Relaxed structures from a DFT study of interstitial O at the intrinsic stacking fault on (111) in Pt (Fm-3m)

They can include metastable forms and reference structures, such as a clean host or a free molecule. Learned potentials proposed many of the starting structures, and made any amorphous part.

A guest at one site (OPt132), relaxed in r2SCAN:
133
Lattice="8.3613 -4.8274 0 0 9.6548 0 0 0 25.1164" pbc="T T T"
Pt 5.575 -3.217 2.234
Pt 1.395 -0.805 2.226
Pt 4.182 -0.805 2.226
Pt 6.967 -0.803 2.233
Pt 0 1.611 2.226
Pt 2.788 1.61 2.219
Pt 5.577 1.611 2.226
Pt 1.393 4.025 2.226
Pt 4.183 4.025 2.226
Pt 6.97 4.025 2.233
Pt 0.001 6.438 2.234
Pt 2.788 6.436 2.233
Pt 6.973 -4.015 4.503
Pt 5.567 -1.607 4.503
Pt 8.35 -1.601 4.497
Pt 1.394 0.805 4.478
Pt 4.183 0.805 4.478
Pt 6.964 0.812 4.503
Pt 2.788 3.22 4.478
Pt 5.587 3.226 4.497
Pt 1.391 5.626 4.503
Pt 4.185 5.626 4.503
Pt 0.009 8.047 4.503
Pt 2.788 8.033 4.497
Pt 2.788 -0.005 6.728
Pt 1.389 2.418 6.728
Pt 4.187 2.418 6.728
Pt 6.967 -2.408 6.771
Pt 0.011 0.007 6.763
Pt 5.565 0.007 6.763
Pt 8.358 0.001 6.771
Pt 6.971 2.419 6.771
Pt 2.788 4.817 6.763
Pt 5.58 4.828 6.771
Pt 1.397 7.238 6.771
Pt 4.179 7.238 6.771
Pt 5.575 -3.217 9.02
Pt 1.4 -0.793 9.032
Pt 4.176 -0.793 9.032
Pt 6.98 -0.81 9.024
Pt 0.013 1.61 9.032
Pt 2.788 1.61 8.961
Pt 5.563 1.61 9.032
Pt 1.401 4.014 9.032
Pt 4.175 4.014 9.032
Pt 6.958 4.018 9.024
Pt 0.001 6.438 9.02
Pt 2.788 6.45 9.024
Pt 5.763 -1.687 11.33
Pt 7.131 0.682 11.33
Pt 8.174 3.141 11.33
Pt 6.807 5.51 11.33
Pt 1.421 5.835 11.33
Pt 4.156 5.835 11.33
Pt 2.788 -1.465 11.355
Pt 1.068 0.617 11.384
Pt 4.509 0.617 11.384
Pt 0.125 3.148 11.355
Pt 5.452 3.148 11.355
Pt 2.788 3.597 11.384
O 2.788 1.61 11.851
Pt 5.575 -3.217 13.68
Pt 1.417 -0.809 13.723
Pt 4.16 -0.809 13.723
Pt 6.938 -0.786 13.691
Pt 0.008 1.632 13.723
Pt 5.569 1.632 13.723
Pt 1.379 4.007 13.723
Pt 4.197 4.007 13.723
Pt 6.999 4.041 13.691
Pt 0.001 6.438 13.68
Pt 2.788 6.403 13.691
Pt 2.788 1.61 13.914
Pt 2.788 -1.608 16.009
Pt 5.587 -1.615 16
Pt 6.98 0.799 16
Pt 0.001 3.219 16.009
Pt 5.575 3.219 16.009
Pt 8.351 3.212 16
Pt 1.394 5.646 16
Pt 4.182 5.646 16
Pt 6.957 5.627 16
Pt 1.374 0.794 16.072
Pt 4.202 0.794 16.072
Pt 2.788 3.243 16.072
Pt 4.186 -2.404 18.27
Pt 6.974 -2.42 18.27
Pt 2.788 0 18.303
Pt 5.592 -0.008 18.283
Pt 1.394 2.415 18.303
Pt 4.182 2.415 18.303
Pt 6.963 2.407 18.27
Pt 0.01 4.828 18.27
Pt 2.788 4.847 18.283
Pt 5.566 4.828 18.27
Pt 8.346 4.819 18.283
Pt 1.391 7.251 18.27
Pt 5.575 -3.217 20.538
Pt 8.359 -3.221 20.547
Pt 4.187 -0.804 20.547
Pt 6.977 -0.808 20.54
Pt 5.578 1.606 20.547
Pt 1.396 4.029 20.547
Pt 4.18 4.029 20.547
Pt 6.961 4.019 20.54
Pt 0.001 6.438 20.538
Pt 2.788 6.447 20.54
Pt 1.39 8.851 20.547
Pt 2.788 1.61 20.563
Pt 6.967 -4.023 22.81
Pt 2.788 -1.606 22.813
Pt 5.578 -1.609 22.81
Pt 1.393 0.805 22.816
Pt 4.183 0.805 22.816
Pt 6.97 0.804 22.81
Pt 0.003 3.218 22.813
Pt 2.788 3.221 22.816
Pt 5.574 3.218 22.813
Pt 8.36 3.219 22.81
Pt 1.395 5.635 22.81
Pt 4.181 5.635 22.81
Pt 4.182 -2.412 25.079
Pt 6.969 -2.413 25.079
Pt 2.788 0 25.078
Pt 5.578 -0.001 25.077
Pt 1.394 2.415 25.078
Pt 4.182 2.415 25.078
Pt 6.969 2.414 25.079
Pt 0.002 4.829 25.079
Pt 2.788 4.832 25.077
Pt 5.574 4.829 25.079
Pt 8.359 4.827 25.077
Pt 1.394 7.243 25.079

A guest at one site (OPt132), relaxed in r2SCAN:
133
Lattice="8.3613 -4.8274 0 0 9.6548 0 0 0 25.1164" pbc="T T T"
Pt 5.575 -3.217 2.237
Pt 1.395 -0.804 2.242
Pt 4.185 -0.805 2.239
Pt 6.969 -0.803 2.237
Pt 0.001 1.611 2.242
Pt 2.789 1.611 2.242
Pt 5.576 1.61 2.237
Pt 1.395 4.028 2.239
Pt 4.182 4.024 2.237
Pt 6.966 4.022 2.239
Pt 0.001 6.438 2.237
Pt 2.789 6.438 2.237
Pt 6.968 -4.022 4.504
Pt 2.789 -1.608 4.504
Pt 5.577 -1.609 4.509
Pt 1.395 0.806 4.5
Pt 4.183 0.805 4.504
Pt 6.969 0.806 4.506
Pt 0.001 3.221 4.504
Pt 2.788 3.221 4.504
Pt 5.574 3.219 4.509
Pt 1.395 5.635 4.509
Pt 4.182 5.633 4.506
Pt 0 8.046 4.504
Pt 4.176 -2.412 6.771
Pt 6.961 -2.408 6.77
Pt 0.001 0.001 6.759
Pt 2.789 0.001 6.759
Pt 5.572 0.006 6.771
Pt 8.36 -0.004 6.771
Pt 1.395 2.416 6.759
Pt 4.19 2.42 6.77
Pt 6.975 2.416 6.771
Pt 2.791 4.824 6.771
Pt 5.579 4.833 6.771
Pt 1.395 7.233 6.77
Pt 8.348 -3.209 8.999
Pt 4.186 -0.805 9.032
Pt 6.967 -0.799 9.037
Pt 2.803 1.619 8.999
Pt 5.58 1.61 9.037
Pt 8.36 1.607 9.037
Pt 1.395 4.028 9.032
Pt 4.184 4.028 9.037
Pt 6.965 4.022 9.032
Pt 2.791 6.434 9.037
Pt 5.571 6.437 9.037
Pt 1.395 8.835 8.999
Pt 1.395 0.806 11.22
Pt 2.799 -1.577 11.329
Pt 5.606 -1.625 11.327
Pt 4.161 0.782 11.329
Pt 6.969 0.806 11.326
Pt 0.033 3.214 11.329
Pt 2.757 3.214 11.329
Pt 5.545 3.202 11.327
Pt 8.352 3.25 11.329
Pt 4.182 5.633 11.326
Pt 6.99 5.609 11.329
Pt 1.395 5.668 11.327
Pt 5.405 -3.086 13.664
Pt 8.026 -3.023 13.686
Pt 4.054 -0.729 13.689
Pt 6.771 -0.721 13.664
Pt 5.745 1.741 13.664
Pt 3.125 1.805 13.686
Pt 1.395 3.876 13.689
Pt 4.38 4.106 13.664
Pt 7.097 4.098 13.689
Pt 0.03 6.225 13.664
Pt 2.76 6.225 13.664
Pt 1.395 8.463 13.686
O 1.395 0.806 14.099
Pt 6.971 -4.021 16.019
Pt 2.787 -1.607 16.019
Pt 5.57 -1.604 15.997
Pt 4.18 0.807 16.019
Pt 6.969 0.806 15.987
Pt 0.001 3.218 16.019
Pt 2.788 3.218 16.019
Pt 5.581 3.223 15.997
Pt 1.395 5.627 15.997
Pt 4.182 5.633 15.987
Pt 0.003 8.048 16.019
Pt 1.395 0.806 16.177
Pt 4.193 -2.414 18.266
Pt 6.98 -2.419 18.281
Pt 5.583 -0.007 18.266
Pt 4.17 2.408 18.281
Pt 6.958 2.413 18.266
Pt 0.005 4.84 18.266
Pt 2.785 4.84 18.266
Pt 5.568 4.82 18.266
Pt 1.395 7.256 18.281
Pt 2.799 -0.005 18.352
Pt 1.395 2.428 18.352
Pt 8.352 4.823 18.352
Pt 6.98 -0.803 20.538
Pt 5.57 1.601 20.538
Pt 8.357 1.62 20.538
Pt 4.171 4.024 20.538
Pt 2.793 6.447 20.538
Pt 5.581 6.429 20.538
Pt 1.395 -0.805 20.587
Pt 4.202 -0.815 20.557
Pt -0.001 1.612 20.587
Pt 2.79 1.612 20.587
Pt 1.395 4.047 20.557
Pt 6.949 4.013 20.557
Pt 2.794 -1.608 22.826
Pt 5.585 -1.613 22.816
Pt 1.395 0.806 22.846
Pt 4.185 0.801 22.826
Pt 6.969 0.806 22.81
Pt 0.004 3.225 22.826
Pt 2.786 3.225 22.826
Pt 5.566 3.214 22.816
Pt 8.357 3.219 22.826
Pt 1.395 5.645 22.816
Pt 4.182 5.633 22.81
Pt 6.965 5.629 22.826
Pt 4.183 -2.413 25.084
Pt 6.97 -2.413 25.09
Pt 0 0.001 25.097
Pt 2.79 0.001 25.097
Pt 5.577 0 25.084
Pt 1.395 2.417 25.097
Pt 4.181 2.414 25.09
Pt 6.967 2.414 25.084
Pt 0.001 4.83 25.084
Pt 2.788 4.83 25.084
Pt 5.574 4.828 25.084
Pt 1.395 7.244 25.09

A guest at one site (OPt132), relaxed in r2SCAN:
133
Lattice="8.3613 -4.8274 0 0 9.6548 0 0 0 25.1164" pbc="T T T"
Pt 5.576 -3.217 2.24
Pt 1.395 -0.805 2.237
Pt 4.182 -0.805 2.237
Pt 6.968 -0.802 2.239
Pt 0 1.611 2.237
Pt 2.789 1.61 2.234
Pt 5.577 1.611 2.237
Pt 1.394 4.025 2.237
Pt 4.183 4.025 2.237
Pt 6.971 4.025 2.239
Pt 0.001 6.438 2.24
Pt 2.789 6.436 2.239
Pt 6.971 -4.019 4.509
Pt 5.573 -1.607 4.509
Pt 8.359 -1.606 4.505
Pt 1.396 0.806 4.499
Pt 4.181 0.806 4.499
Pt 6.967 0.808 4.509
Pt 2.789 3.219 4.499
Pt 5.58 3.222 4.505
Pt 1.394 5.631 4.509
Pt 4.183 5.631 4.509
Pt 0.004 8.047 4.509
Pt 2.789 8.042 4.505
Pt 6.964 -2.407 6.774
Pt 0.006 0.004 6.767
Pt 2.789 -0.003 6.758
Pt 5.571 0.004 6.767
Pt 8.355 0.003 6.774
Pt 1.391 2.417 6.758
Pt 4.186 2.417 6.758
Pt 6.974 2.42 6.774
Pt 2.789 4.823 6.767
Pt 5.583 4.83 6.774
Pt 1.397 7.235 6.774
Pt 4.18 7.235 6.774
Pt 5.576 -3.217 9.041
Pt 8.351 -3.211 9.02
Pt 4.183 -0.816 9.02
Pt 6.963 -0.8 9.04
Pt 2.789 1.61 8.993
Pt 5.587 1.616 9.02
Pt 1.384 4.031 9.02
Pt 4.193 4.031 9.02
Pt 6.975 4.027 9.04
Pt 0.001 6.438 9.041
Pt 2.789 6.431 9.04
Pt 1.394 8.838 9.02
Pt 2.789 -1.592 11.341
Pt 5.592 -1.614 11.342
Pt 1.366 0.789 11.254
Pt 4.211 0.789 11.254
Pt 6.982 0.795 11.342
Pt 0.015 3.212 11.341
Pt 5.562 3.212 11.341
Pt 8.347 3.214 11.342
Pt 2.789 3.253 11.254
Pt 1.398 5.65 11.342
Pt 4.179 5.65 11.342
Pt 6.956 5.622 11.342
Pt 2.789 1.61 13.374
Pt 5.576 -3.217 13.667
Pt 1.394 -0.799 13.674
Pt 4.183 -0.799 13.674
Pt 6.976 -0.807 13.682
Pt 0.005 1.607 13.674
Pt 5.572 1.607 13.674
Pt 1.4 4.023 13.674
Pt 4.178 4.023 13.674
Pt 6.963 4.02 13.682
Pt 0.001 6.438 13.667
Pt 2.789 6.445 13.682
O 2.789 1.61 15.374
Pt 5.674 -1.662 16
Pt 2.789 -1.534 16.002
Pt 7.065 0.748 16
Pt 0.066 3.182 16.002
Pt 5.511 3.182 16.002
Pt 8.265 3.165 16
Pt 6.873 5.575 16
Pt 1.397 5.745 16
Pt 4.18 5.745 16
Pt 1.161 0.671 16.063
Pt 4.416 0.671 16.063
Pt 2.789 3.489 16.063
Pt 7.007 -2.452 18.278
Pt 4.197 -2.36 18.278
Pt 2.789 0.022 18.272
Pt 5.654 -0.044 18.322
Pt 1.413 2.405 18.272
Pt 4.164 2.405 18.272
Pt 6.931 2.375 18.278
Pt 0.055 4.816 18.278
Pt 5.522 4.816 18.278
Pt 8.284 4.783 18.322
Pt 2.789 4.919 18.322
Pt 1.38 7.295 18.278
Pt 5.576 -3.217 20.543
Pt 2.789 1.61 20.544
Pt 0.001 6.438 20.543
Pt 1.386 -0.796 20.556
Pt 4.191 -0.796 20.556
Pt 6.997 -0.819 20.556
Pt 0.003 1.599 20.556
Pt 5.574 1.599 20.556
Pt 1.405 4.028 20.556
Pt 4.172 4.028 20.556
Pt 6.942 4.008 20.556
Pt 2.789 6.47 20.556
Pt 2.789 -1.601 22.823
Pt 5.58 -1.609 22.82
Pt 1.395 0.806 22.819
Pt 4.182 0.806 22.819
Pt 6.972 0.803 22.82
Pt 0.007 3.216 22.823
Pt 2.789 3.22 22.819
Pt 5.57 3.216 22.823
Pt 8.358 3.218 22.82
Pt 1.396 5.637 22.82
Pt 4.181 5.637 22.82
Pt 6.966 5.63 22.82
Pt 4.182 -2.412 25.088
Pt 6.97 -2.413 25.088
Pt 0.002 0.001 25.087
Pt 2.789 0.003 25.087
Pt 5.575 0.001 25.087
Pt 1.396 2.414 25.087
Pt 4.181 2.414 25.087
Pt 6.968 2.415 25.088
Pt 0.002 4.828 25.088
Pt 2.789 4.828 25.087
Pt 5.575 4.828 25.088
Pt 1.395 7.243 25.088

A guest at one site (OPt132), relaxed in r2SCAN:
133
Lattice="8.3613 -4.8274 0 0 9.6548 0 0 0 25.1164" pbc="T T T"
Pt 5.552 -3.203 2.207
Pt 1.397 -0.804 2.174
Pt 4.174 -0.794 2.228
Pt 6.964 -0.814 2.228
Pt 0.001 1.613 2.174
Pt 2.811 1.624 2.207
Pt 5.587 1.612 2.228
Pt 1.399 4.014 2.228
Pt 4.188 4.034 2.228
Pt 6.966 4.023 2.174
Pt 0.001 6.411 2.207
Pt 2.776 6.44 2.228
Pt 6.942 -4.006 4.401
Pt 1.421 0.821 4.401
Pt 0.001 8.017 4.401
Pt 2.779 -1.602 4.5
Pt 5.564 -1.605 4.505
Pt 4.189 0.814 4.505
Pt 6.971 0.796 4.505
Pt 0.001 3.21 4.5
Pt 2.798 3.223 4.505
Pt 5.584 3.225 4.5
Pt 1.391 5.623 4.505
Pt 4.174 5.641 4.505
Pt 0.001 0.002 6.498
Pt 4.206 -2.426 6.784
Pt 6.986 -2.411 6.779
Pt 2.78 -0.014 6.779
Pt 5.575 0.002 6.77
Pt 1.377 2.416 6.779
Pt 4.157 2.401 6.784
Pt 6.959 2.43 6.779
Pt 2.788 4.829 6.77
Pt 5.583 4.814 6.779
Pt 0.001 4.858 6.784
Pt 1.404 7.257 6.779
O 0.001 0.002 8.506
Pt 5.638 -3.253 9.071
Pt 4.278 -0.861 9.069
Pt 6.97 -0.691 9.069
Pt 2.725 1.574 9.071
Pt 5.477 1.556 9.069
Pt 4.085 3.967 9.069
Pt 1.392 4.137 9.069
Pt 2.886 6.384 9.069
Pt 0.001 6.511 9.071
Pt 1.632 -0.94 9.165
Pt 0.001 1.886 9.165
Pt 6.73 3.887 9.165
Pt 6.989 -4.033 11.373
Pt 2.89 -1.667 11.433
Pt 5.641 -1.62 11.378
Pt 1.374 0.795 11.373
Pt 4.138 0.755 11.378
Pt 6.946 0.869 11.378
Pt 2.722 3.208 11.378
Pt 5.472 3.161 11.433
Pt 0.001 3.338 11.433
Pt 4.225 5.583 11.378
Pt 1.417 5.697 11.378
Pt 0.001 8.071 11.373
Pt 5.551 -3.203 13.711
Pt 1.389 -0.8 13.691
Pt 4.174 -0.787 13.726
Pt 6.958 -0.817 13.726
Pt 0.001 1.605 13.691
Pt 2.812 1.625 13.711
Pt 5.592 1.609 13.726
Pt 1.405 4.01 13.726
Pt 4.188 4.04 13.726
Pt 6.974 4.027 13.691
Pt 0.001 6.411 13.711
Pt 2.77 6.436 13.726
Pt 6.967 -4.02 15.988
Pt 2.78 -1.603 16.004
Pt 5.569 -1.607 16.011
Pt 1.396 0.807 15.988
Pt 4.185 0.811 16.011
Pt 6.971 0.801 16.011
Pt 0.001 3.211 16.004
Pt 2.794 3.22 16.011
Pt 5.583 3.224 16.004
Pt 1.392 5.628 16.011
Pt 4.178 5.639 16.011
Pt 0.001 8.046 15.988
Pt 0.001 0.002 18.246
Pt 4.176 -2.409 18.266
Pt 6.966 -2.415 18.258
Pt 2.786 0.006 18.258
Pt 5.575 0.002 18.268
Pt 1.397 2.412 18.258
Pt 4.187 2.419 18.266
Pt 6.973 2.415 18.258
Pt 0.001 4.822 18.266
Pt 2.788 4.829 18.268
Pt 5.576 4.833 18.258
Pt 1.39 7.242 18.258
Pt 5.572 -3.215 20.525
Pt 1.393 -0.802 20.514
Pt 4.18 -0.801 20.528
Pt 6.967 -0.805 20.528
Pt 0.001 1.609 20.514
Pt 2.791 1.613 20.525
Pt 5.578 1.611 20.528
Pt 1.395 4.022 20.528
Pt 4.183 4.027 20.528
Pt 6.97 4.025 20.514
Pt 0.001 6.435 20.525
Pt 2.785 6.438 20.528
Pt 6.966 -4.02 22.78
Pt 2.784 -1.605 22.79
Pt 5.571 -1.606 22.798
Pt 1.397 0.807 22.78
Pt 4.184 0.809 22.798
Pt 6.969 0.802 22.798
Pt 0.001 3.216 22.79
Pt 2.792 3.221 22.798
Pt 5.579 3.222 22.79
Pt 1.393 5.629 22.798
Pt 4.178 5.636 22.798
Pt 0.001 8.045 22.78
Pt 0.001 0.002 25.029
Pt 4.169 -2.405 25.066
Pt 6.961 -2.411 25.054
Pt 2.792 0.008 25.054
Pt 5.575 0.002 25.073
Pt 1.402 2.416 25.054
Pt 4.193 2.422 25.066
Pt 6.971 2.408 25.054
Pt 0.001 4.815 25.066
Pt 2.788 4.829 25.073
Pt 5.57 4.835 25.054
Pt 1.391 7.236 25.054

A guest at one site (OPt132), relaxed in r2SCAN:
133
Lattice="8.3613 -4.8274 0 0 9.6548 0 0 0 25.1164" pbc="T T T"
Pt 5.481 -3.162 2.229
Pt 8.125 -3.08 2.157
Pt 4.119 -0.767 2.231
Pt 6.873 -0.749 2.229
Pt 3.023 1.747 2.157
Pt 5.668 1.666 2.229
Pt 1.394 3.953 2.231
Pt 4.275 4.078 2.229
Pt 7.029 4.06 2.231
Pt 0.001 6.329 2.229
Pt 2.786 6.329 2.229
Pt 1.394 8.579 2.157
O 1.394 0.806 2.817
Pt 6.974 -4.009 4.537
Pt 5.554 -1.596 4.525
Pt 8.353 -1.619 4.537
Pt 4.175 0.819 4.537
Pt 6.968 0.806 4.537
Pt 2.795 3.209 4.537
Pt 5.595 3.232 4.525
Pt 1.394 5.61 4.525
Pt 4.181 5.634 4.537
Pt 0.014 8.046 4.537
Pt 2.773 8.046 4.537
Pt 1.394 0.806 4.823
Pt 4.192 -2.416 6.805
Pt 6.976 -2.417 6.814
Pt 5.583 -0.007 6.805
Pt 4.173 2.411 6.814
Pt 6.956 2.412 6.805
Pt 0.003 4.841 6.805
Pt 2.785 4.841 6.805
Pt 5.565 4.821 6.805
Pt 1.394 7.252 6.814
Pt 2.815 -0.014 6.914
Pt 1.394 2.447 6.914
Pt 8.334 4.813 6.914
Pt 8.358 -3.215 9.129
Pt 4.207 -0.818 9.096
Pt 6.981 -0.804 9.073
Pt 2.79 1.613 9.129
Pt 5.567 1.6 9.073
Pt 8.356 1.622 9.073
Pt 4.168 4.023 9.073
Pt 6.941 4.009 9.096
Pt 1.394 4.055 9.096
Pt 2.793 6.45 9.073
Pt 5.582 6.428 9.073
Pt 1.394 8.848 9.129
Pt 2.795 -1.608 11.386
Pt 5.587 -1.615 11.376
Pt 1.394 0.806 11.412
Pt 4.185 0.8 11.386
Pt 6.968 0.806 11.367
Pt 0.004 3.227 11.386
Pt 2.784 3.227 11.386
Pt 5.562 3.213 11.376
Pt 8.354 3.219 11.386
Pt 1.394 5.648 11.376
Pt 4.181 5.634 11.367
Pt 6.964 5.627 11.386
Pt 5.572 -3.216 13.7
Pt 8.358 -3.215 13.709
Pt 4.181 -0.803 13.702
Pt 6.966 -0.801 13.7
Pt 2.79 1.612 13.709
Pt 5.577 1.611 13.7
Pt 1.394 4.024 13.702
Pt 4.182 4.026 13.7
Pt 6.968 4.024 13.702
Pt 0 6.436 13.7
Pt 2.788 6.436 13.7
Pt 1.394 8.848 13.709
Pt 6.966 -4.021 15.992
Pt 2.788 -1.609 15.992
Pt 5.574 -1.607 15.99
Pt 8.36 -1.606 15.992
Pt 1.394 0.806 15.992
Pt 4.182 0.807 15.992
Pt 6.968 0.806 15.992
Pt 2.788 3.221 15.992
Pt 5.575 3.22 15.99
Pt 1.394 5.633 15.99
Pt 4.181 5.634 15.992
Pt 0 8.046 15.992
Pt 4.18 -2.411 18.249
Pt 6.967 -2.412 18.249
Pt 0.002 0.003 18.247
Pt 2.785 0.003 18.247
Pt 5.573 0.002 18.249
Pt 1.394 2.413 18.247
Pt 4.182 2.416 18.249
Pt 6.969 2.416 18.249
Pt 0 4.828 18.249
Pt 2.787 4.828 18.249
Pt 5.575 4.829 18.249
Pt 1.394 7.242 18.249
Pt 5.572 -3.214 20.512
Pt 1.394 -0.803 20.513
Pt 4.176 -0.8 20.51
Pt 6.964 -0.802 20.512
Pt 0 1.611 20.513
Pt 2.787 1.611 20.513
Pt 5.577 1.614 20.512
Pt 1.394 4.019 20.51
Pt 4.185 4.025 20.512
Pt 6.973 4.027 20.51
Pt 0.001 6.434 20.512
Pt 2.786 6.434 20.512
Pt 6.97 -4.012 22.778
Pt 5.55 -1.593 22.776
Pt 8.355 -1.614 22.778
Pt 1.394 0.806 22.791
Pt 4.178 0.816 22.778
Pt 6.968 0.806 22.788
Pt 2.794 3.213 22.778
Pt 5.599 3.234 22.776
Pt 1.394 5.605 22.776
Pt 4.181 5.634 22.788
Pt 0.01 8.045 22.778
Pt 2.778 8.045 22.778
Pt 6.886 -2.365 25.014
Pt 4.263 2.463 25.014
Pt 1.394 7.148 25.014
Pt 0.015 0.01 25.066
Pt 2.773 0.01 25.066
Pt 5.538 0.04 25.059
Pt 8.346 -0.049 25.059
Pt 1.394 2.399 25.066
Pt 7.02 2.427 25.059
Pt 2.803 4.778 25.059
Pt 5.611 4.868 25.059
Pt 4.129 7.255 25.059
